Relaxed structures: amorphous SiO2/HfO2 with an oxide layer of 50% Ta and 50% Zr

Each slab has the added oxide between SiO2 below and HfO2 above. Learned potentials melted, quenched and relaxed it. DFT then relaxed only its middle, for up to 12 steps.

A slab (Hf24O114Si24Ta4Zr4), relaxed in r2SCAN:
170
Lattice="10.5 0 0 0 10.5 0 0 0 30" pbc="T T F"
O 7.371 4.934 5.528
O 4.651 5.591 5.5
O 2.756 3.813 5.736
O 6.246 7.569 5.714
O 1.428 1.684 5.775
O 9.384 2.866 5.769
O 9.777 0.232 6.039
Si 6.162 5.963 6.017
O 4.251 1.66 6.202
Si 10.389 1.69 6.343
Si 3.29 5.213 6.318
O 2.093 6.323 6.331
O 6.211 10.37 6.34
Si 2.782 2.344 6.424
O 6.855 2.518 6.379
Si 8.045 3.649 6.356
O 8.3 8.687 6.488
O 0.492 8.458 6.678
Si 6.706 8.83 6.66
Si 5.757 1.38 6.815
Si 9.676 9.382 6.923
Si 1.117 7.121 7.369
O 6.214 5.723 7.622
O 8.59 4.231 7.796
O 3.717 4.89 7.848
O 10.267 6.33 7.855
O 10.495 1.789 7.975
O 2.528 2.356 8.042
O 6.161 8.542 8.157
O 5.701 1.542 8.428
O 9.468 9.701 8.494
Si 9.78 4.975 8.621
O 2.06 7.514 8.64
O 0.676 4.146 8.66
Si 5.046 5.304 8.654
Si 1.121 2.605 8.816
O 4.709 6.662 9.444
O 5.609 4.046 9.493
Si 5.597 8.011 9.595
Si 5.428 2.452 9.768
Si 9.714 9.471 10.027
O 9.178 5.176 10.096
O 4.787 9.306 10.087
Si 1.597 7.621 10.229
O 8.669 8.284 10.25
O 3.934 2.302 10.304
O 0.667 8.919 10.32
O 1.301 2.245 10.37
O 2.631 0.059 10.633
O 0.776 6.398 10.932
O 6.438 7.553 10.941
Si 2.662 1.626 11.015
O 6.392 2.026 11.026
O 9.393 0.134 11.1
O 2.85 7.958 11.178
Si 3.604 9.397 11.174
Si 9.872 5.746 11.442
Si 7.867 7.888 11.567
O 8.753 6.688 12.17
O 2.822 1.801 12.594
Si 6.875 2.256 12.556
O 10.088 4.625 12.585
O 4.12 9.783 12.637
Si 8.918 10.386 12.644
O 7.609 3.687 12.712
O 7.851 9.098 12.675
O 7.944 1.122 13
Si 8.887 4.182 13.599
O 10.141 10.044 13.634
O 5.648 2.211 13.682
Zr 3.93 0.779 13.903
O 9.41 2.997 14.537
O 8.372 5.417 14.54
O 5.864 5.042 14.783
O 2.609 7.945 14.752
O 5.499 10.228 14.903
O 2.328 0.291 15.028
Zr 0.948 9.207 15.006
O 5.716 7.423 15.134
Si 6.984 6.203 15.198
O 8.012 7.635 15.22
O 0.083 7.367 15.272
O 3.461 2.629 15.385
Zr 5.396 3.333 15.535
Ta 6.993 9.331 15.466
O 8.267 0.178 15.667
Ta 3.917 7.259 15.843
Zr 9.076 1.971 16.16
O 0.499 1.63 16.357
O 7.259 3.04 16.392
Ta 9.443 6.565 16.434
Ta 2.358 1.655 16.634
O 3.646 5.585 16.617
O 10.349 4.957 16.724
O 7.445 5.853 16.775
O 0.677 9.453 16.899
O 3.825 0.607 17.079
O 3.904 8.382 17.24
O 6.723 9.076 17.247
O 5.135 3.464 17.59
O 2.142 3.148 18.048
O 9.591 7.565 18.037
Hf 7.182 4.189 18.122
O 9.198 2.75 18.163
Hf 3.74 4.695 18.52
O 1.864 0.63 18.587
Hf 0.242 4.354 18.637
O 1.877 5.655 18.689
Hf 3.782 9.901 18.662
O 8.955 0.082 18.75
O 5.587 0.652 18.776
O 5.631 5.557 18.755
O 8.869 5.166 18.883
Hf 0.344 9.571 18.858
Hf 7.038 9.757 19.087
O 2.256 8.683 19.308
O 5.176 8.737 19.603
O 7.146 2.974 19.794
Hf 9.06 1.72 20.02
Hf 2.049 1.907 20.133
O 3.8 3.148 20.055
Hf 9.021 6.784 20.108
O 7.513 8.108 20.056
Hf 5.466 1.95 20.227
O 0.301 2.964 20.158
Hf 5.704 6.91 20.222
Hf 1.829 6.976 20.214
O 0.066 8.152 20.311
O 3.749 6.047 20.5
O 0.271 0.485 20.588
O 3.689 0.559 20.594
O 0.253 5.625 20.613
O 7.288 0.58 20.701
O 7.281 5.744 20.771
O 2.012 1.676 22.297
O 5.506 1.674 22.291
O 9.015 1.677 22.289
O 2.012 6.924 22.294
O 5.51 6.925 22.294
O 9.013 6.928 22.291
O 2.01 4.402 22.487
O 5.507 4.403 22.483
O 9.009 4.405 22.484
O 2.013 9.651 22.485
O 5.508 9.653 22.489
O 9.012 9.657 22.485
Hf 0.263 0.273 22.778
Hf 3.76 0.272 22.783
Hf 7.26 0.271 22.776
Hf 0.259 5.522 22.777
Hf 3.759 5.523 22.779
Hf 7.259 5.522 22.777
Hf 2.01 2.938 23.879
Hf 5.508 2.937 23.872
Hf 9.009 2.936 23.872
Hf 2.01 8.187 23.877
Hf 5.51 8.186 23.878
Hf 9.011 8.189 23.873
O 0.26 1.648 24.249
O 7.261 1.647 24.242
O 0.26 6.899 24.245
O 3.759 6.897 24.249
O 7.261 6.898 24.245
O 3.761 1.649 24.251
O 0.257 4.088 24.302
O 3.76 4.09 24.305
O 7.257 4.087 24.298
O 0.261 9.34 24.303
O 3.759 9.339 24.309
O 7.26 9.338 24.302

A slab (Hf24O114Si24Ta4Zr4), relaxed in r2SCAN:
170
Lattice="10.5 0 0 0 10.5 0 0 0 30" pbc="T T F"
O 0.847 8.879 5.351
O 0.932 1.259 5.567
O 0.265 6.257 5.678
O 2.784 7.264 5.693
Si 1.23 7.497 6.121
Si 0.783 10.255 6.202
O 1.045 3.868 6.272
O 8.918 4.305 6.34
O 5.348 8.243 6.303
O 4.71 5.647 6.431
Si 10.377 4.962 6.585
Si 4.135 7.156 6.55
Si 1.398 2.364 6.696
O 9.794 10.191 6.798
O 8.168 1.87 6.922
O 2.973 2.084 6.997
O 4.761 0.127 7.088
O 6.418 3.913 7.118
O 2.071 10.156 7.22
Si 7.937 3.423 7.295
O 7.31 9.97 7.303
Si 5.804 9.42 7.371
Si 8.584 0.428 7.545
Si 3.33 0.616 7.627
Si 5.347 4.935 7.747
O 1.03 7.616 7.751
O 0.608 2.029 8.077
O 10.328 5.417 8.147
O 3.703 7.353 8.109
O 4.253 4.157 8.656
O 5.888 6.121 8.769
O 8.192 3.64 8.868
Si 0.256 6.779 8.916
O 5.713 8.797 8.875
O 9.165 0.664 9.067
O 3.46 0.611 9.234
Si 4.938 7.411 9.165
Si 10.468 1.545 9.501
O 1.788 3.958 9.629
O 9.624 7.675 9.681
Si 3.377 3.887 10.004
O 1.326 6.413 10.114
Si 8.796 3.852 10.325
O 1.176 1 10.44
O 9.849 5.038 10.531
Si 2.815 1.012 10.622
O 9.789 2.589 10.568
Si 0.987 4.92 10.693
O 4.537 7.411 10.72
O 3.538 2.479 10.793
O 3.572 5.063 11.103
Si 9.067 7.739 11.218
O 7.665 6.899 11.269
O 7.628 4.185 11.396
O 8.84 9.301 11.635
O 3.214 10.282 11.603
Si 4.278 6.3 11.873
Si 7.219 5.594 12.119
O 1.201 4.284 12.151
O 5.657 5.636 12.393
O 9.987 6.994 12.359
O 9.644 1.23 12.812
Si 9.033 10.235 12.968
O 2.391 1.552 13.084
Si 3.118 0.104 13.194
Zr 0.579 2.583 13.162
O 3.604 6.963 13.18
O 7.877 5.658 13.622
O 7.549 10.37 13.713
O 4.703 10.48 13.679
O 10.073 9.472 13.912
Ta 10.079 5.971 13.977
O 10.051 4.108 14.097
O 2.301 9.529 14.13
O 1.291 6.345 14.48
O 6.603 7.943 14.643
Ta 6.083 9.727 14.702
Zr 2.784 7.609 14.899
O 0.978 1.791 15.086
Ta 7.112 6.157 15.442
O 9.215 6.944 15.39
Zr 0.486 10.14 15.522
O 5.39 5.519 15.679
O 4.422 8.846 15.817
O 3.311 0.829 16.074
O 8.097 4.725 16.192
Si 2.079 1.915 16.303
O 6.122 0.166 16.4
O 1.14 8.39 16.358
O 9.314 9.807 16.445
O 2.729 3.337 16.669
O 3.031 6.579 16.713
O 8.291 2.317 16.924
O 0.116 3.753 16.992
Si 9.002 3.749 17.125
Hf 4.155 4.766 17.152
O 7.345 7.086 17.16
Hf 9.329 8.022 17.221
O 1.204 0.93 17.299
Ta 4.196 10.096 17.273
O 5.533 3.4 17.5
Hf 6.573 1.777 17.703
O 10.463 6.518 18.168
Zr 1.76 7.326 18.194
O 2.777 9.416 18.329
O 4.631 1.068 18.481
O 8.915 4.259 18.705
O 5.121 5.862 18.68
O 5.199 8.95 18.707
O 8.124 8.79 18.776
Hf 0.883 3.722 18.856
O 2.552 5.063 18.876
O 0.245 8.999 18.884
Hf 6.468 7.455 18.995
O 10.245 1.991 19.126
Hf 1.036 0.422 19.279
O 2.244 2.33 19.414
O 7.278 1.453 19.496
O 2.717 7.373 20.046
Hf 3.959 1.804 20.348
Hf 3.937 5.637 20.325
Hf 8.756 2.252 20.444
O 7.795 6.99 20.417
Hf 9.335 8.713 20.386
Hf 3.88 9.074 20.377
Hf 8.983 5.376 20.456
O 2.547 0.128 20.61
O 4.604 3.712 20.725
O 10.088 0.133 20.834
O 0.075 3.989 20.768
O 5.154 7.307 20.834
O 5.094 0.176 20.94
O 10.336 7.102 20.92
O 7.821 3.879 21.002
O 3.922 1.976 22.514
O 9.169 1.974 22.511
O 3.917 5.468 22.517
O 9.166 5.468 22.518
O 3.92 8.967 22.518
O 9.169 8.965 22.516
O 1.195 1.97 22.711
O 6.446 1.969 22.706
O 1.192 5.469 22.72
O 6.443 5.468 22.714
O 1.194 8.967 22.714
O 6.444 8.968 22.711
Hf 0.083 0.219 22.998
Hf 5.332 0.219 23
Hf 0.079 3.719 23.003
Hf 5.329 3.718 22.999
Hf 0.08 7.218 23.006
Hf 5.329 7.216 23
Hf 2.667 1.969 24.098
Hf 7.917 1.969 24.095
Hf 2.666 5.467 24.103
Hf 7.914 5.467 24.101
Hf 2.665 8.967 24.102
Hf 7.915 8.967 24.099
O 1.52 0.22 24.524
O 3.96 0.221 24.47
O 6.769 0.22 24.524
O 9.208 0.221 24.465
O 1.517 3.717 24.53
O 3.958 3.718 24.473
O 6.767 3.717 24.524
O 9.208 3.717 24.475
O 1.517 7.221 24.534
O 3.957 7.218 24.471
O 6.766 7.219 24.527
O 9.207 7.218 24.477
